Relaxed structures: P-3m1 La2O3(0001) on I4/mcm TlInSe2(100)

4 cells of La2O3(0001) on 1 of TlInSe2(100), with [1-100] along [001]; the film is strained by +2.8% and +1.0% in the plane and −2.4% along its normal. The learned potential PET-MAD placed the film on the substrate, for up to three pairs of terminations. DFT then relaxed up to 6 Å on each side of the interface, with the rest of the substrate held and the rest of the film rigid, and the same atoms of each slab alone.

The interface (12 In, 24 La, 36 O, 24 Se and 12 Tl atoms), relaxed in r2SCAN+rVV10:
108
Lattice="6.8662 0 0 0 8.0701 0 0 0 56" pbc="T T F"
Se 6.859 1.442 7.529
Se 3.423 6.632 7.527
In 1.712 0.009 8.827
In 5.144 8.065 8.823
Tl 5.144 4.011 9.011
Tl 1.711 4.059 9.014
Se 3.433 1.412 10.266
Se 6.864 6.66 10.265
Se 0 2.636 11.535
Se 3.433 5.432 11.534
Tl 1.716 0 12.928
Tl 5.15 0 12.928
In 1.716 4.035 12.928
In 5.15 4.035 12.928
Se 3.433 2.634 14.329
Se 0 5.436 14.329
Se 0 1.401 15.562
Se 3.433 6.669 15.562
In 1.716 0 16.963
In 5.15 0 16.963
Tl 1.716 4.035 16.963
Tl 5.15 4.035 16.963
Se 3.433 1.401 18.364
Se 0 6.669 18.364
Se 0 2.634 19.597
Se 3.433 5.436 19.597
Tl 1.716 0 20.998
Tl 5.15 0 20.998
In 1.716 4.035 20.998
In 5.15 4.035 20.998
Se 3.433 2.634 22.399
Se 0 5.436 22.399
Se 0 1.401 23.632
Se 3.433 6.669 23.632
In 1.716 0 25.033
In 5.15 0 25.033
Tl 1.716 4.035 25.033
Tl 5.15 4.035 25.033
Se 0.002 6.685 26.449
Se 3.435 1.381 26.451
Se 6.849 2.504 27.621
Se 3.416 5.555 27.628
In 1.755 3.949 28.82
In 5.186 4.101 28.822
Tl 5.286 0.308 29.556
Tl 1.849 7.742 29.565
Se 3.5 2.872 30.409
Se 0.069 5.173 30.411
O 5.642 0.892 31.967
O 2.211 7.148 31.968
La 3.314 0.986 33.024
La 6.545 2.872 32.971
La 3.11 5.163 32.967
La 6.741 7.051 33.027
O 1.994 3.045 33.295
O 5.424 4.99 33.294
O 0.801 0.684 34.399
O 4.671 2.47 34.375
O 1.234 5.566 34.371
O 4.24 7.354 34.397
La 2.21 2.999 35.884
La 5.643 5.032 35.884
La 5.588 0.947 35.97
La 2.154 7.085 35.969
O 6.801 3.054 36.468
O 3.367 4.979 36.466
O 3.248 1.053 36.617
O 6.682 6.978 36.617
O 5.614 0.989 38.376
O 2.181 3.007 38.376
O 5.614 5.024 38.376
O 2.181 7.042 38.376
La 3.308 0.99 39.002
La 6.741 3.007 39.002
La 3.308 5.024 39.002
La 6.741 7.042 39.002
O 1.032 0.988 40.45
O 4.465 3.005 40.45
O 1.032 5.023 40.45
O 4.465 7.04 40.45
La 5.625 0.99 41.899
La 2.192 3.007 41.899
La 5.625 5.025 41.899
La 2.192 7.042 41.899
O 3.319 0.989 42.526
O 6.752 3.006 42.526
O 3.319 5.024 42.526
O 6.752 7.042 42.526
O 5.63 0.99 44.29
O 2.197 3.008 44.29
O 5.63 5.025 44.29
O 2.197 7.043 44.29
La 3.319 0.989 44.934
La 6.752 3.007 44.934
La 3.319 5.024 44.934
La 6.752 7.042 44.934
O 1.06 0.991 46.382
O 4.493 3.009 46.382
O 1.06 5.026 46.382
O 4.493 7.043 46.382
La 5.728 0.99 47.889
La 2.295 3.007 47.889
La 5.728 5.025 47.889
La 2.295 7.042 47.889
O 3.402 0.988 48.469
O 6.835 3.005 48.469
O 3.402 5.023 48.469
O 6.835 7.04 48.469

The strained slab of P-3m1 La2O3(0001) alone (24 La and 36 O atoms), relaxed in r2SCAN+rVV10:
60
Lattice="6.8662 0 0 0 8.0701 0 0 0 30.24" pbc="T T F"
O 2.119 2.999 7.246
O 5.549 5.026 7.247
O 5.544 0.977 7.33
O 2.112 7.042 7.353
La 6.68 3.01 7.831
La 3.249 5.012 7.841
La 3.235 1.008 7.859
La 6.662 7.018 7.864
O 1.012 1.038 9.329
O 4.417 3.037 9.29
O 0.973 4.973 9.297
O 4.455 6.992 9.329
La 5.62 0.983 10.742
La 2.16 3.002 10.746
La 5.599 5.016 10.747
La 2.187 7.039 10.74
O 3.309 0.981 11.359
O 6.718 3 11.386
O 3.286 5.022 11.378
O 6.745 7.04 11.357
O 5.611 0.984 13.154
O 2.178 3.002 13.154
O 5.611 5.019 13.154
O 2.178 7.037 13.154
La 3.305 0.985 13.779
La 6.738 3.002 13.779
La 3.305 5.019 13.779
La 6.738 7.037 13.779
O 1.029 0.983 15.228
O 4.462 3 15.228
O 1.029 5.018 15.228
O 4.462 7.035 15.228
La 5.622 0.985 16.677
La 2.189 3.002 16.677
La 5.622 5.02 16.677
La 2.189 7.037 16.677
O 3.316 0.984 17.304
O 6.749 3.002 17.304
O 3.316 5.019 17.304
O 6.749 7.037 17.304
O 5.628 0.985 19.068
O 2.194 3.002 19.068
O 5.628 5.02 19.068
O 2.194 7.038 19.068
La 3.316 0.984 19.712
La 6.749 3.002 19.712
La 3.316 5.019 19.712
La 6.749 7.037 19.712
O 1.057 0.986 21.16
O 4.49 3.003 21.16
O 1.057 5.021 21.16
O 4.49 7.038 21.16
La 5.725 0.985 22.667
La 2.292 3.002 22.667
La 5.725 5.02 22.667
La 2.292 7.037 22.667
O 3.399 0.983 23.247
O 6.832 3 23.247
O 3.399 5.018 23.247
O 6.832 7.035 23.247
